Relaxed structures: Fm-3m Xe(111) on Pna21 CdP2(100)

5 cells of Xe(111) on 3 of CdP2(100), with [1-21] along [01-1]; the film is strained by +4.7% and −1.3% in the plane and −0.6% along its normal. The learned potential PET-MAD placed the film on the substrate, for up to three pairs of terminations. DFT then relaxed up to 6 Å on each side of the interface, with the rest of the substrate held and the rest of the film rigid, and the same atoms of each slab alone.

The interface (Cd24P48Xe30), relaxed in r2SCAN+rVV10:
102
Lattice="5.1701 5.4024 0 -10.3401 5.4024 0 0 0 51.84" pbc="T T F"
P -0.648 2.498 6.521
P -5.818 7.901 6.521
P -0.648 7.901 6.521
Cd -7.545 6.047 6.806
Cd -2.375 6.047 6.806
Cd 2.795 6.047 6.806
P -6.929 3.843 7.813
P -1.759 3.843 7.813
P 3.411 3.843 7.813
P 0.71 1.497 7.965
P -4.46 6.899 7.965
P 0.71 6.899 7.965
P -3.382 3.017 9.071
P 1.788 3.017 9.071
P -3.382 8.42 9.071
Cd -5.156 4.845 9.412
Cd 0.014 4.845 9.412
Cd -5.156 10.248 9.412
Cd -2.582 2.16 11.305
Cd -7.752 7.562 11.305
Cd -2.582 7.562 11.305
P -5.965 5.72 11.64
P -0.795 5.72 11.64
P 4.375 5.72 11.64
P -6.983 4.176 12.764
P -1.813 4.176 12.764
P 3.357 4.176 12.764
P 0.772 1.226 12.888
P -4.398 6.628 12.888
P 0.772 6.628 12.888
P -8.55 5.085 14.012
P -3.38 5.085 14.012
P 1.79 5.085 14.012
Cd -5.167 3.242 14.347
Cd 0.003 3.242 14.347
Cd -5.167 8.645 14.347
Cd -7.752 5.943 16.265
Cd -2.582 5.944 16.265
Cd 2.588 5.944 16.265
P -0.795 2.384 16.599
P -5.965 7.786 16.599
P -0.795 7.786 16.599
P -6.983 3.927 17.723
P -1.813 3.927 17.723
P 3.357 3.927 17.723
P 0.772 1.475 17.848
P -4.398 6.878 17.848
P 0.772 6.878 17.848
P -3.38 3.019 18.971
P 1.79 3.019 18.971
P -3.38 8.421 18.971
Cd -5.167 4.861 19.306
Cd 0.003 4.861 19.306
Cd -5.167 10.264 19.306
Cd -2.58 2.166 21.232
Cd -7.75 7.561 21.229
Cd -2.577 7.559 21.227
P -5.972 5.71 21.558
P -0.798 5.711 21.562
P 4.371 5.718 21.553
P -7.058 4.21 22.696
P -1.883 4.215 22.705
P 3.285 4.22 22.688
P 0.801 1.178 22.821
P -4.369 6.584 22.815
P 0.801 6.585 22.822
Cd -4.968 3.38 23.89
Cd 0.213 3.378 23.887
Cd -4.975 8.774 23.888
P -8.428 5.238 24.119
P 1.928 5.25 24.117
P -3.255 5.252 24.123
Xe -6.594 6.95 27.246
Xe -2.521 7.961 27.215
Xe -0.52 0.358 27.286
Xe -3.638 3.37 27.59
Xe 0.359 4.583 27.611
Xe -5 8.695 30.907
Xe 1.232 2.137 30.955
Xe -6.06 4.374 30.956
Xe -1.919 5.459 31.025
Xe 2.271 6.454 31.018
Xe -1.206 3.011 34.494
Xe 2.93 4.091 34.494
Xe -8.444 5.172 34.494
Xe -4.308 6.252 34.494
Xe -0.172 7.333 34.494
Xe -0.516 0.49 38.005
Xe -3.618 3.731 38.005
Xe 0.518 4.812 38.005
Xe -6.72 6.973 38.005
Xe -2.584 8.053 38.005
Xe 1.196 2.353 41.587
Xe -6.042 4.514 41.587
Xe -1.906 5.595 41.587
Xe 2.23 6.675 41.587
Xe -5.008 8.836 41.587
Xe -1.264 3.221 45.2
Xe 2.872 4.302 45.2
Xe -8.502 5.382 45.2
Xe -4.366 6.463 45.2
Xe -0.23 7.543 45.2

The strained slab of Fm-3m Xe(111) alone (Xe30), relaxed in r2SCAN+rVV10:
30
Lattice="5.1701 5.4024 0 -10.3401 5.4024 0 0 0 32" pbc="T T F"
Xe -3.579 3.478 7.061
Xe 0.56 4.561 7.08
Xe 4.683 5.644 7.057
Xe -6.681 6.725 7.067
Xe -2.541 7.8 7.079
Xe 1.219 2.203 10.658
Xe -6.029 4.38 10.667
Xe -1.885 5.45 10.662
Xe 2.248 6.54 10.677
Xe -4.984 8.687 10.66
Xe -1.197 3.051 14.237
Xe 2.939 4.131 14.237
Xe -8.435 5.212 14.237
Xe -4.299 6.292 14.237
Xe -0.163 7.373 14.237
Xe -0.508 0.53 17.748
Xe -3.61 3.771 17.748
Xe 0.526 4.852 17.748
Xe -6.712 7.013 17.748
Xe -2.576 8.093 17.748
Xe 1.204 2.393 21.331
Xe -6.034 4.554 21.331
Xe -1.898 5.635 21.331
Xe 2.238 6.715 21.331
Xe -5 8.876 21.331
Xe -1.256 3.261 24.943
Xe 2.88 4.342 24.943
Xe -8.494 5.422 24.943
Xe -4.358 6.503 24.943
Xe -0.222 7.583 24.943
